Relaxed structures: P42/mnm TiO2(100) on Fdd2 Sr3P4(010)

6 cells of TiO2(100) on 2 of Sr3P4(010), with [001] along [001]; the film is strained by +3.7% and −1.3% in the plane and −1.8% along its normal. The learned potential PET-MAD placed the film on the substrate, for up to three pairs of terminations. DFT then relaxed up to 6 Å on each side of the interface, with the rest of the substrate held and the rest of the film rigid, and the same atoms of each slab alone.

The interface (96 O, 48 P, 36 Sr and 48 Ti atoms), relaxed in r2SCAN+rVV10:
228
Lattice="5.837 0 0 0 14.2711 0 0 0 57.6" pbc="T T F"
Sr 5.723 0.204 6.918
P 2.808 1.28 6.896
Sr 2.804 7.339 6.918
P 5.727 8.416 6.896
P 1.488 4.746 8.108
P 4.407 11.881 8.108
P 1.476 2.476 8.208
P 4.395 9.612 8.208
Sr 4.351 3.476 8.396
Sr 1.432 10.611 8.396
P 2.854 5.839 9.546
P 5.773 12.974 9.546
Sr 5.805 7.068 9.656
Sr 2.886 14.204 9.656
Sr 1.475 3.547 11.14
Sr 4.394 10.682 11.14
P 4.332 2.248 11.243
P 1.413 9.384 11.243
Sr 5.815 0 12.576
P 2.909 1.151 12.557
P 5.828 5.984 12.596
Sr 2.897 7.136 12.576
P 5.828 8.287 12.557
P 2.909 13.12 12.596
P 1.404 4.876 13.913
P 4.322 12.012 13.913
Sr 4.386 3.6 13.995
Sr 1.467 10.736 13.995
Sr 2.927 0.033 15.497
Sr 0.008 7.168 15.497
P 5.782 1.308 15.579
P 2.863 8.444 15.579
P 4.368 2.417 16.896
Sr 1.438 3.568 16.915
P 4.368 4.719 16.935
P 1.45 9.552 16.896
Sr 4.356 10.703 16.915
P 1.45 11.854 16.935
P 5.782 5.827 18.252
Sr 2.927 7.103 18.333
P 2.863 12.963 18.252
Sr 0.008 14.238 18.333
Sr 4.386 3.535 19.836
Sr 1.467 10.671 19.836
P 1.404 2.259 19.918
P 4.322 9.395 19.918
P 5.828 1.151 21.235
P 2.909 8.287 21.235
Sr 2.897 0 21.254
P 2.909 5.984 21.274
Sr 5.815 7.136 21.254
P 5.828 13.12 21.274
P 4.322 4.876 22.59
P 1.404 12.012 22.59
Sr 1.467 3.6 22.672
Sr 4.386 10.736 22.672
Sr 0.008 0.033 24.175
Sr 2.927 7.168 24.175
P 2.863 1.308 24.257
P 5.782 8.444 24.257
P 1.45 2.417 25.574
Sr 4.356 3.568 25.593
P 1.45 4.719 25.613
P 4.368 9.552 25.574
Sr 1.438 10.703 25.593
P 4.368 11.854 25.613
P 5.776 12.982 26.91
P 2.86 5.806 26.967
Sr 5.825 7.089 26.962
Sr 2.916 14.191 27.085
Sr 1.493 3.342 28.466
Sr 4.381 10.8 28.492
P 4.375 2.081 28.651
P 1.448 9.629 28.682
P 5.777 8.459 29.673
P 5.726 6.327 30.044
P 2.783 13.012 29.995
P 2.948 1.017 30.072
Sr 2.908 7.558 30.297
Sr 5.776 14.176 30.572
P 1.36 5.125 30.931
Sr 4.232 3.912 31.026
P 4.027 11.686 31.331
Sr 1.137 10.464 31.831
O 2.656 8.427 32.745
O 5.554 3.378 32.934
O 5.674 8.608 32.923
O 2.808 3.591 32.98
O 5.732 13.607 33.005
O 2.642 13.663 33.13
Ti 4.123 12.741 33.655
Ti 4.178 8.089 33.911
Ti 1.273 3.25 34.002
Ti 1.242 7.921 34.054
Ti 1.253 12.972 34.123
Ti 4.174 3.119 34.231
O 2.689 11.645 34.597
O 5.663 11.612 34.557
O 2.754 6.914 34.726
O 5.585 6.896 34.689
O 2.654 2.127 34.882
O 5.706 2.186 34.977
O 4.179 4.623 35.245
O 1.251 4.659 35.157
O 1.273 9.348 35.181
O 4.153 9.392 35.162
O 4.185 14.175 35.331
O 1.236 14.151 35.452
Ti 2.717 10.397 36.141
Ti 5.634 10.408 36.103
Ti 5.514 0.776 36.233
Ti 2.72 5.615 36.199
Ti 5.631 5.597 36.213
Ti 2.671 0.867 36.344
O 1.246 11.293 37.002
O 4.184 11.278 37.01
O 1.253 6.504 37.059
O 4.177 6.494 37.08
O 1.27 1.72 37.208
O 4.152 1.733 37.172
O 2.713 4.117 37.491
O 5.634 4.113 37.489
O 2.714 8.878 37.489
O 5.633 8.866 37.481
O 2.719 13.601 37.545
O 5.63 13.616 37.572
Ti 1.255 3.24 38.457
Ti 4.174 3.24 38.457
Ti 1.255 7.997 38.457
Ti 4.174 7.997 38.457
Ti 1.255 12.754 38.457
Ti 4.174 12.754 38.457
O 2.714 2.364 39.389
O 5.633 2.364 39.389
O 2.714 7.121 39.389
O 5.633 7.121 39.389
O 2.714 11.878 39.389
O 5.633 11.878 39.389
O 1.255 4.745 39.776
O 4.173 4.745 39.776
O 1.255 9.502 39.776
O 4.173 9.502 39.776
O 1.255 14.259 39.776
O 4.173 14.259 39.776
Ti 2.715 0.861 40.709
Ti 5.633 0.861 40.709
Ti 2.715 5.618 40.709
Ti 5.633 5.618 40.709
Ti 2.715 10.375 40.709
Ti 5.633 10.375 40.709
O 1.256 1.734 41.643
O 4.175 1.734 41.643
O 1.256 6.492 41.643
O 4.175 6.492 41.643
O 1.256 11.248 41.643
O 4.175 11.248 41.643
O 2.716 4.112 42.03
O 5.634 4.112 42.03
O 2.716 8.869 42.03
O 5.634 8.869 42.03
O 2.716 13.626 42.03
O 5.634 13.626 42.03
Ti 1.255 3.24 42.964
Ti 4.174 3.24 42.964
Ti 1.255 7.997 42.964
Ti 4.174 7.997 42.964
Ti 1.255 12.754 42.964
Ti 4.174 12.754 42.964
O 2.714 2.364 43.896
O 5.633 2.364 43.896
O 2.714 7.121 43.896
O 5.633 7.121 43.896
O 2.714 11.878 43.896
O 5.633 11.878 43.896
O 1.255 4.745 44.283
O 4.173 4.745 44.283
O 1.255 9.502 44.283
O 4.173 9.502 44.283
O 1.255 14.259 44.283
O 4.173 14.259 44.283
Ti 2.715 0.861 45.217
Ti 5.633 0.861 45.217
Ti 2.715 5.618 45.217
Ti 5.633 5.618 45.217
Ti 2.715 10.375 45.217
Ti 5.633 10.375 45.217
O 1.256 1.686 46.155
O 4.174 1.686 46.155
O 1.256 6.443 46.155
O 4.174 6.443 46.155
O 1.256 11.2 46.155
O 4.174 11.2 46.155
O 2.715 4.069 46.558
O 5.634 4.069 46.558
O 2.715 8.826 46.558
O 5.634 8.826 46.558
O 2.715 13.583 46.558
O 5.634 13.583 46.558
Ti 1.249 3.278 47.493
Ti 4.168 3.278 47.493
Ti 1.249 8.035 47.493
Ti 4.168 8.035 47.493
Ti 1.249 12.792 47.493
Ti 4.168 12.792 47.493
O 2.715 2.26 48.4
O 5.633 2.26 48.4
O 2.715 7.017 48.4
O 5.633 7.017 48.4
O 2.715 11.774 48.4
O 5.633 11.774 48.4
O 1.259 4.518 48.877
O 4.177 4.518 48.877
O 1.259 9.275 48.877
O 4.177 9.275 48.877
O 1.259 14.032 48.877
O 4.177 14.032 48.877
Ti 2.712 0.954 49.688
Ti 5.631 0.954 49.688
Ti 2.712 5.711 49.688
Ti 5.631 5.711 49.688
Ti 2.712 10.468 49.688
Ti 5.631 10.468 49.688
O 1.254 1.407 50.698
O 4.172 1.407 50.698
O 1.254 6.164 50.698
O 4.172 6.164 50.698
O 1.254 10.921 50.698
O 4.172 10.921 50.698

The strained slab of P42/mnm TiO2(100) alone (96 O and 48 Ti atoms), relaxed in r2SCAN+rVV10:
144
Lattice="5.837 0 0 0 14.2711 0 0 0 32" pbc="T T F"
O 2.711 3.767 7.136
O 5.63 3.768 7.137
O 2.711 8.524 7.136
O 5.63 8.523 7.136
O 2.712 13.281 7.136
O 5.63 13.282 7.137
Ti 1.252 3.32 8.147
Ti 4.17 3.32 8.147
Ti 1.252 8.077 8.147
Ti 4.17 8.077 8.147
Ti 1.252 12.834 8.147
Ti 4.171 12.834 8.147
O 2.712 2.144 8.973
O 5.63 2.143 8.973
O 2.712 6.9 8.973
O 5.63 6.9 8.973
O 2.712 11.658 8.973
O 5.63 11.657 8.973
O 1.252 4.633 9.437
O 4.171 4.633 9.437
O 1.252 9.39 9.437
O 4.171 9.39 9.437
O 1.253 14.147 9.437
O 4.171 14.147 9.437
Ti 2.711 0.886 10.347
Ti 5.63 0.886 10.346
Ti 2.712 5.643 10.347
Ti 5.631 5.643 10.347
Ti 2.712 10.4 10.347
Ti 5.63 10.4 10.346
O 1.252 1.686 11.284
O 4.171 1.686 11.284
O 1.252 6.443 11.284
O 4.171 6.443 11.284
O 1.252 11.2 11.284
O 4.171 11.2 11.284
O 2.712 4.062 11.683
O 5.63 4.062 11.683
O 2.712 8.819 11.683
O 5.63 8.819 11.683
O 2.712 13.576 11.683
O 5.63 13.576 11.683
Ti 1.253 3.23 12.621
Ti 4.171 3.23 12.621
Ti 1.253 7.987 12.621
Ti 4.171 7.987 12.621
Ti 1.253 12.744 12.621
Ti 4.171 12.744 12.621
O 2.712 2.355 13.553
O 5.63 2.355 13.553
O 2.712 7.112 13.553
O 5.63 7.112 13.553
O 2.712 11.869 13.553
O 5.63 11.869 13.553
O 1.252 4.735 13.94
O 4.171 4.735 13.94
O 1.252 9.492 13.94
O 4.171 9.492 13.94
O 1.252 14.249 13.94
O 4.171 14.249 13.94
Ti 2.712 0.851 14.874
Ti 5.631 0.851 14.874
Ti 2.712 5.608 14.874
Ti 5.631 5.608 14.874
Ti 2.712 10.365 14.874
Ti 5.631 10.365 14.874
O 1.253 1.725 15.807
O 4.172 1.725 15.807
O 1.253 6.482 15.807
O 4.172 6.482 15.807
O 1.253 11.239 15.807
O 4.172 11.239 15.807
O 2.713 4.102 16.195
O 5.632 4.102 16.195
O 2.713 8.859 16.195
O 5.632 8.859 16.195
O 2.713 13.616 16.195
O 5.632 13.616 16.195
Ti 1.253 3.23 17.128
Ti 4.171 3.23 17.128
Ti 1.253 7.987 17.128
Ti 4.171 7.987 17.128
Ti 1.253 12.744 17.128
Ti 4.171 12.744 17.128
O 2.712 2.355 18.061
O 5.63 2.355 18.061
O 2.712 7.112 18.061
O 5.63 7.112 18.061
O 2.712 11.869 18.061
O 5.63 11.869 18.061
O 1.252 4.735 18.447
O 4.171 4.735 18.447
O 1.252 9.492 18.447
O 4.171 9.492 18.447
O 1.252 14.249 18.447
O 4.171 14.249 18.447
Ti 2.712 0.851 19.381
Ti 5.631 0.851 19.381
Ti 2.712 5.608 19.381
Ti 5.631 5.608 19.381
Ti 2.712 10.365 19.381
Ti 5.631 10.365 19.381
O 1.253 1.676 20.319
O 4.172 1.676 20.319
O 1.253 6.433 20.319
O 4.172 6.433 20.319
O 1.253 11.19 20.319
O 4.172 11.19 20.319
O 2.712 4.059 20.723
O 5.631 4.059 20.723
O 2.712 8.816 20.723
O 5.631 8.816 20.723
O 2.712 13.573 20.723
O 5.631 13.573 20.723
Ti 1.246 3.268 21.657
Ti 4.165 3.268 21.657
Ti 1.246 8.025 21.657
Ti 4.165 8.025 21.657
Ti 1.246 12.782 21.657
Ti 4.165 12.782 21.657
O 2.712 2.25 22.565
O 5.63 2.25 22.565
O 2.712 7.007 22.565
O 5.63 7.007 22.565
O 2.712 11.764 22.565
O 5.63 11.764 22.565
O 1.256 4.508 23.041
O 4.175 4.508 23.041
O 1.256 9.265 23.041
O 4.175 9.265 23.041
O 1.256 14.022 23.041
O 4.175 14.022 23.041
Ti 2.71 0.944 23.853
Ti 5.628 0.944 23.853
Ti 2.71 5.702 23.853
Ti 5.628 5.702 23.853
Ti 2.71 10.459 23.853
Ti 5.628 10.459 23.853
O 1.251 1.397 24.862
O 4.17 1.397 24.862
O 1.251 6.154 24.862
O 4.17 6.154 24.862
O 1.251 10.911 24.862
O 4.17 10.911 24.862
